Relaxed structures from a DFT study of CCHCHC(C)O adsorbed on Rh(211)

They can include metastable forms and reference structures, such as a clean host or a free molecule. Learned potentials proposed many of the starting structures, and made any amorphous part.

A slab (C5H2ORh72), relaxed in rev-vdW-DF2 with the first 36 atoms held:
80
Lattice="10.4379 0 0 -2.0876 10.227 0 0 0 25" pbc="T T F"
Rh 9.394 0.852 6
Rh 7.307 2.557 6
Rh 5.219 4.261 6
Rh 3.131 5.966 6
Rh 1.044 7.67 6
Rh -1.044 9.375 6
Rh 3.479 0 6.778
Rh 1.392 1.704 6.778
Rh -0.696 3.409 6.778
Rh 7.654 5.114 6.778
Rh 5.567 6.818 6.778
Rh 3.479 8.523 6.778
Rh 5.915 0.852 7.556
Rh 3.827 2.557 7.556
Rh 1.74 4.261 7.556
Rh -0.348 5.966 7.556
Rh 8.002 7.67 7.556
Rh 5.915 9.375 7.556
Rh 0 0 8.334
Rh 8.35 1.704 8.334
Rh 6.263 3.409 8.334
Rh 4.175 5.114 8.334
Rh 2.088 6.818 8.334
Rh 0 8.523 8.334
Rh 2.436 0.852 9.112
Rh 0.348 2.557 9.112
Rh 8.698 4.261 9.112
Rh 6.611 5.966 9.112
Rh 4.523 7.67 9.112
Rh 2.436 9.375 9.112
Rh 6.959 0 9.89
Rh 4.871 1.704 9.89
Rh 2.783 3.409 9.89
Rh 0.696 5.114 9.89
Rh -1.392 6.818 9.89
Rh 6.959 8.523 9.89
Rh 9.393 0.827 10.632
Rh 7.303 2.534 10.63
Rh 5.2 4.257 10.625
Rh 3.105 5.963 10.632
Rh 1.039 7.672 10.637
Rh -1.044 9.372 10.636
Rh 1.372 1.685 11.405
Rh 9.72 3.384 11.42
Rh 7.643 5.098 11.413
Rh 5.553 6.796 11.412
Rh 3.465 8.503 11.403
Rh 1.377 10.209 11.402
Rh 5.907 0.838 12.179
Rh 3.822 2.546 12.174
Rh 1.753 4.264 12.186
Rh -0.345 5.973 12.174
Rh 8.011 7.677 12.172
Rh 5.916 9.389 12.198
Rh 10.433 0.009 13.02
Rh 4.14 5.143 13.043
Rh 2.087 6.824 13.027
Rh -0.006 8.52 13.03
Rh 8.358 1.676 13.075
Rh 6.248 3.428 13.074
Rh 2.415 0.832 13.704
Rh 0.401 2.546 13.721
Rh 4.503 7.715 13.716
Rh 2.414 9.358 13.703
Rh 6.578 5.991 13.849
Rh 8.725 4.235 13.858
Rh 0.677 5.075 14.415
Rh 9.015 6.771 14.409
Rh 6.947 8.482 14.417
Rh 4.785 1.605 14.494
C 7.518 2.788 14.493
Rh 2.778 3.379 14.466
C 5.352 4.558 14.503
Rh 4.852 10.143 14.51
C 6.83 2.162 15.632
C 4.911 3.877 15.69
O 7.365 1.08 16.16
C 5.58 2.686 16.17
H 4.273 4.419 16.403
H 5.277 2.274 17.138

A slab (C5H2ORh72), relaxed in rev-vdW-DF2 with the first 36 atoms held:
80
Lattice="10.4379 0 0 -2.0876 10.227 0 0 0 25" pbc="T T F"
Rh 9.394 0.852 6
Rh 7.307 2.557 6
Rh 5.219 4.261 6
Rh 3.131 5.966 6
Rh 1.044 7.67 6
Rh -1.044 9.375 6
Rh 3.479 0 6.778
Rh 1.392 1.704 6.778
Rh -0.696 3.409 6.778
Rh 7.654 5.114 6.778
Rh 5.567 6.818 6.778
Rh 3.479 8.523 6.778
Rh 5.915 0.852 7.556
Rh 3.827 2.557 7.556
Rh 1.74 4.261 7.556
Rh -0.348 5.966 7.556
Rh 8.002 7.67 7.556
Rh 5.915 9.375 7.556
Rh 0 0 8.334
Rh 8.35 1.704 8.334
Rh 6.263 3.409 8.334
Rh 4.175 5.114 8.334
Rh 2.088 6.818 8.334
Rh 0 8.523 8.334
Rh 2.436 0.852 9.112
Rh 0.348 2.557 9.112
Rh 8.698 4.261 9.112
Rh 6.611 5.966 9.112
Rh 4.523 7.67 9.112
Rh 2.436 9.375 9.112
Rh 6.959 0 9.89
Rh 4.871 1.704 9.89
Rh 2.783 3.409 9.89
Rh 0.696 5.114 9.89
Rh -1.392 6.818 9.89
Rh 6.959 8.523 9.89
Rh 9.378 0.844 10.646
Rh 1.045 7.649 10.639
Rh -1.06 9.372 10.645
Rh 7.294 2.55 10.658
Rh 5.22 4.257 10.654
Rh 3.128 5.944 10.654
Rh 1.377 1.681 11.413
Rh 9.725 3.389 11.402
Rh 7.642 5.096 11.4
Rh 5.555 6.797 11.406
Rh 3.455 8.495 11.402
Rh 1.385 10.213 11.383
Rh 5.892 0.854 12.186
Rh 3.846 2.571 12.178
Rh 1.746 4.244 12.182
Rh -0.353 5.965 12.204
Rh 8.003 7.661 12.196
Rh 5.909 9.371 12.177
Rh 10.396 0.022 13.017
Rh 8.332 1.708 13.035
Rh 6.265 3.425 13.045
Rh 4.184 5.099 13.048
Rh 2.114 6.769 13.01
Rh -0.035 8.471 12.982
Rh 0.295 2.558 13.693
Rh 8.692 4.284 13.714
Rh 6.639 5.97 13.719
Rh 4.521 7.652 13.703
Rh 2.41 0.842 13.757
Rh 2.463 9.318 13.787
Rh 0.689 5.053 14.428
Rh 6.913 8.503 14.421
Rh 4.851 10.179 14.422
Rh 4.923 1.678 14.507
Rh 2.727 3.371 14.522
Rh -1.363 6.841 14.537
C 0.643 9.302 14.61
C 3.149 1.653 15.446
C 0.125 9.052 15.933
O -0.601 8.002 16.132
C 2.994 1.048 16.735
C 0.416 10.002 16.975
H 3.271 1.661 17.602
H 0.233 9.681 18.003

A slab (C5H2ORh72), relaxed in rev-vdW-DF2 with the first 36 atoms held:
80
Lattice="10.4379 0 0 -2.0876 10.227 0 0 0 25" pbc="T T F"
Rh 9.394 0.852 6
Rh 7.307 2.557 6
Rh 5.219 4.261 6
Rh 3.131 5.966 6
Rh 1.044 7.67 6
Rh -1.044 9.375 6
Rh 3.479 0 6.778
Rh 1.392 1.704 6.778
Rh -0.696 3.409 6.778
Rh 7.654 5.114 6.778
Rh 5.567 6.818 6.778
Rh 3.479 8.523 6.778
Rh 5.915 0.852 7.556
Rh 3.827 2.557 7.556
Rh 1.74 4.261 7.556
Rh -0.348 5.966 7.556
Rh 8.002 7.67 7.556
Rh 5.915 9.375 7.556
Rh 0 0 8.334
Rh 8.35 1.704 8.334
Rh 6.263 3.409 8.334
Rh 4.175 5.114 8.334
Rh 2.088 6.818 8.334
Rh 0 8.523 8.334
Rh 2.436 0.852 9.112
Rh 0.348 2.557 9.112
Rh 8.698 4.261 9.112
Rh 6.611 5.966 9.112
Rh 4.523 7.67 9.112
Rh 2.436 9.375 9.112
Rh 6.959 0 9.89
Rh 4.871 1.704 9.89
Rh 2.783 3.409 9.89
Rh 0.696 5.114 9.89
Rh -1.392 6.818 9.89
Rh 6.959 8.523 9.89
Rh 9.395 0.843 10.642
Rh 7.316 2.534 10.625
Rh 5.219 4.249 10.625
Rh 3.112 5.967 10.636
Rh 1.034 7.673 10.643
Rh -1.045 9.374 10.65
Rh 1.371 1.689 11.409
Rh 9.712 3.392 11.425
Rh 7.645 5.11 11.404
Rh 5.559 6.807 11.404
Rh 3.468 8.498 11.434
Rh 1.373 10.212 11.412
Rh 5.91 0.849 12.188
Rh 3.811 2.56 12.202
Rh 1.726 4.26 12.185
Rh -0.358 5.963 12.183
Rh 7.99 7.657 12.184
Rh 5.919 9.36 12.179
Rh 6.271 3.358 12.923
Rh 4.127 5.098 12.937
Rh 8.372 1.656 13.015
Rh 2.042 6.839 12.999
Rh -0.007 8.531 13.046
Rh -2.083 10.22 13.043
Rh 2.44 0.87 13.717
Rh 0.333 2.537 13.714
Rh 2.422 9.402 13.721
Rh 8.706 4.215 13.83
Rh 6.571 5.927 13.901
Rh 4.466 7.665 13.852
Rh 0.65 5.116 14.44
Rh 9.037 6.823 14.429
Rh 6.962 8.518 14.433
Rh 4.847 10.181 14.421
Rh 4.953 1.764 14.513
Rh 2.75 3.371 14.5
C 6.906 4.104 14.671
C 4.718 5.873 14.683
C 4.078 4.858 15.539
C 6.161 3.332 15.643
C 4.81 3.657 15.998
O 2.835 4.975 15.962
H 6.732 2.692 16.329
H 4.401 3.22 16.913

A slab (C5H2ORh72), relaxed in rev-vdW-DF2 with the first 36 atoms held:
80
Lattice="10.4379 0 0 -2.0876 10.227 0 0 0 25" pbc="T T F"
Rh 9.394 0.852 6
Rh 7.307 2.557 6
Rh 5.219 4.261 6
Rh 3.131 5.966 6
Rh 1.044 7.67 6
Rh -1.044 9.375 6
Rh 3.479 0 6.778
Rh 1.392 1.704 6.778
Rh -0.696 3.409 6.778
Rh 7.654 5.114 6.778
Rh 5.567 6.818 6.778
Rh 3.479 8.523 6.778
Rh 5.915 0.852 7.556
Rh 3.827 2.557 7.556
Rh 1.74 4.261 7.556
Rh -0.348 5.966 7.556
Rh 8.002 7.67 7.556
Rh 5.915 9.375 7.556
Rh 0 0 8.334
Rh 8.35 1.704 8.334
Rh 6.263 3.409 8.334
Rh 4.175 5.114 8.334
Rh 2.088 6.818 8.334
Rh 0 8.523 8.334
Rh 2.436 0.852 9.112
Rh 0.348 2.557 9.112
Rh 8.698 4.261 9.112
Rh 6.611 5.966 9.112
Rh 4.523 7.67 9.112
Rh 2.436 9.375 9.112
Rh 6.959 0 9.89
Rh 4.871 1.704 9.89
Rh 2.783 3.409 9.89
Rh 0.696 5.114 9.89
Rh -1.392 6.818 9.89
Rh 6.959 8.523 9.89
Rh 9.39 0.826 10.643
Rh 5.194 4.252 10.643
Rh 1.05 7.678 10.641
Rh 7.297 2.545 10.655
Rh 3.112 5.953 10.659
Rh -1.052 9.354 10.659
Rh 1.377 1.679 11.392
Rh 9.738 3.385 11.384
Rh 7.632 5.105 11.384
Rh 5.545 6.798 11.392
Rh 3.464 8.502 11.402
Rh 1.375 10.208 11.402
Rh 5.898 0.832 12.182
Rh 3.847 2.546 12.208
Rh 1.728 4.266 12.192
Rh -0.322 5.998 12.169
Rh 8.009 7.659 12.192
Rh 5.901 9.392 12.207
Rh 4.165 5.113 13.03
Rh 2.076 6.811 13.047
Rh -0.004 8.51 13.047
Rh -2.086 10.217 13.03
Rh 8.361 1.663 13.098
Rh 6.22 3.412 13.098
Rh 2.445 0.838 13.705
Rh 0.405 2.496 13.691
Rh 8.701 4.264 13.672
Rh 6.54 6.01 13.691
Rh 4.507 7.676 13.705
Rh 2.407 9.339 13.709
Rh 2.742 3.375 14.427
Rh 6.934 8.475 14.426
Rh 4.81 1.643 14.496
C 7.583 2.893 14.458
Rh 0.646 5.025 14.514
Rh 8.969 6.752 14.514
Rh 4.823 10.155 14.496
C 9.261 4.952 15.446
C 7.321 2.575 15.82
O 6.485 1.555 16.014
C 8.809 4.401 16.674
C 7.929 3.322 16.86
H 9.196 4.872 17.587
H 7.687 3.027 17.884

A slab (C5H2ORh72), relaxed in rev-vdW-DF2 with the first 36 atoms held:
80
Lattice="10.4379 0 0 -2.0876 10.227 0 0 0 25" pbc="T T F"
Rh 9.394 0.852 6
Rh 7.307 2.557 6
Rh 5.219 4.261 6
Rh 3.131 5.966 6
Rh 1.044 7.67 6
Rh -1.044 9.375 6
Rh 3.479 0 6.778
Rh 1.392 1.704 6.778
Rh -0.696 3.409 6.778
Rh 7.654 5.114 6.778
Rh 5.567 6.818 6.778
Rh 3.479 8.523 6.778
Rh 5.915 0.852 7.556
Rh 3.827 2.557 7.556
Rh 1.74 4.261 7.556
Rh -0.348 5.966 7.556
Rh 8.002 7.67 7.556
Rh 5.915 9.375 7.556
Rh 0 0 8.334
Rh 8.35 1.704 8.334
Rh 6.263 3.409 8.334
Rh 4.175 5.114 8.334
Rh 2.088 6.818 8.334
Rh 0 8.523 8.334
Rh 2.436 0.852 9.112
Rh 0.348 2.557 9.112
Rh 8.698 4.261 9.112
Rh 6.611 5.966 9.112
Rh 4.523 7.67 9.112
Rh 2.436 9.375 9.112
Rh 6.959 0 9.89
Rh 4.871 1.704 9.89
Rh 2.783 3.409 9.89
Rh 0.696 5.114 9.89
Rh -1.392 6.818 9.89
Rh 6.959 8.523 9.89
Rh 9.386 0.831 10.644
Rh 5.202 4.255 10.645
Rh 3.117 5.955 10.649
Rh 1.045 7.676 10.645
Rh 7.303 2.545 10.651
Rh -1.05 9.361 10.661
Rh 1.371 1.683 11.396
Rh 9.728 3.384 11.4
Rh 7.64 5.097 11.406
Rh 5.543 6.8 11.396
Rh 3.463 8.502 11.4
Rh 1.385 10.22 11.385
Rh 5.9 0.837 12.179
Rh 3.847 2.545 12.194
Rh 1.741 4.266 12.173
Rh -0.341 5.975 12.175
Rh 8.005 7.673 12.185
Rh 5.898 9.395 12.2
Rh 0.002 0.008 13.031
Rh 4.185 5.119 13.02
Rh 2.088 6.817 13.035
Rh 0 8.526 13.038
Rh 8.371 1.673 13.116
Rh 6.226 3.39 13.057
Rh 2.431 0.833 13.691
Rh 0.389 2.552 13.706
Rh 4.513 7.665 13.693
Rh 2.395 9.336 13.695
Rh 6.56 5.996 13.79
Rh 8.703 4.268 13.852
Rh 2.758 3.375 14.409
Rh 0.733 5.075 14.419
Rh 6.912 8.536 14.427
Rh 4.756 1.655 14.497
C 7.559 2.813 14.492
Rh 9.007 6.783 14.462
Rh 4.829 10.13 14.475
C 7.827 5.377 15.274
C 6.859 2.605 15.726
O 6.352 1.383 15.955
C 7.149 4.95 16.44
C 6.696 3.654 16.668
H 6.93 5.712 17.198
H 6.135 3.427 17.576
